Relaxed surfaces of Cu2ZnSiSe2Te2 (P1)

Miller indices refer to the conventional cell with roughly a = 5.7 Å, b = 5.7 Å, c = 11.3 Å, alpha = 90.0°, beta = 90.0°, gamma = 90.0°. A slab's termination, or an adsorbate's site, needn't be the most stable one. Unless it was free, the lattice is the bulk crystal's, which may come from another functional.

A (10-2) slab (12 Cu, 12 Se, 6 Si, 12 Te and 6 Zn atoms), relaxed in r2SCAN+rVV10 with the first 16 atoms held:
48
Lattice="5.7086 0 0 -0.184 16.0085 0 0 0 24.4586" pbc="T T F"
Cu 5.51 12.01 11.144
Se 4.226 2.008 11.236
Te 4.225 5.918 11.233
Cu 0.027 7.944 11.21
Se 3.999 13.897 11.16
Zn 5.319 15.94 11.211
Si 5.601 3.839 11.308
Te 4.097 9.875 11.281
Cu 2.745 1.969 13.151
Se 1.234 3.856 13.167
Zn 2.554 5.899 13.218
Se 1.277 7.975 13.243
Te 1.276 11.885 13.24
Cu 2.787 13.911 13.217
Si 2.652 9.806 13.315
Te 1.148 15.843 13.288
Se 4.045 1.922 6.846
Se 4.279 5.884 6.824
Te 3.85 13.866 7.034
Te 4.091 9.758 7.083
Cu 5.15 0.06 7.687
Zn 5.155 3.759 7.679
Cu 5.167 11.888 7.814
Si 4.851 7.607 8.166
Cu 3.028 6.15 8.949
Cu 3.2 1.938 9.034
Se 1.241 7.833 9.145
Te 1.457 0.013 9.188
Zn 2.545 10.01 9.159
Si 2.665 13.895 9.214
Te 1.471 3.927 9.269
Se 1.249 12.033 9.278
Te 4.302 1.945 15.216
Cu 5.591 8.121 15.243
Se 3.947 9.87 15.21
Se 4.058 13.881 15.262
Si 5.406 15.732 15.345
Te 4.049 5.848 15.369
Cu 0.202 4.007 15.487
Zn -0.116 11.849 15.511
Si 1.795 5.563 16.475
Zn 2.268 1.761 16.729
Cu 2.114 9.724 16.696
Cu 2.197 13.744 16.72
Se 0.937 15.74 17.252
Te 0.955 7.669 17.503
Se 1.288 3.712 17.704
Te 1.085 11.753 17.749

A (102) slab (12 Cu, 12 Se, 6 Si, 12 Te and 6 Zn atoms), relaxed in r2SCAN+rVV10 with the first 16 atoms held:
48
Lattice="5.7086 0 0 -0.2046 16.0587 0 0 0 24.4328" pbc="T T F"
Se 1.466 2.095 11.131
Cu -0.015 4.01 11.136
Cu 0.216 0.063 11.199
Te 1.46 6.108 11.224
Zn 5.498 8.093 11.207
Se 1.224 14.065 11.25
Te 1.327 10.171 11.268
Si -0.118 12.206 11.301
Se 4.216 12.167 13.132
Cu 2.734 14.082 13.137
Te 4.414 0.122 13.225
Zn 2.744 2.106 13.208
Cu 2.966 10.135 13.2
Te 4.281 4.185 13.269
Si 2.836 6.22 13.301
Se 4.178 8.078 13.251
Se 1.345 10.186 6.795
Se 1.346 14.084 6.89
Te 1.462 6.329 6.986
Te 1.667 2.143 7.078
Cu 0.36 12.137 7.668
Cu 0.302 16.002 7.652
Zn 0.326 4.184 7.865
Si 0.697 8.473 8.068
Cu 2.471 9.897 8.966
Zn 2.338 14.09 9.01
Cu 2.894 6.105 9.088
Se 4.302 8.155 9.083
Te 4.296 0.033 9.242
Te 4.109 12.043 9.206
Si 2.894 2.115 9.27
Se 4.166 4.087 9.326
Se 1.434 6.038 15.131
Cu -0.043 7.941 15.18
Te 1.335 10.14 15.16
Zn 5.477 12.313 15.244
Se 1.406 2.175 15.287
Te 1.375 14.285 15.281
Si 0.074 0.281 15.369
Cu 5.419 3.962 15.542
Cu 3.373 2.182 16.662
Zn 3.227 5.938 16.728
Si 3.21 10.241 16.723
Cu 3.374 14.223 16.748
Se 4.619 0.199 17.275
Te 4.383 8.23 17.443
Se 4.216 12.128 17.38
Te 4.461 4.118 17.863
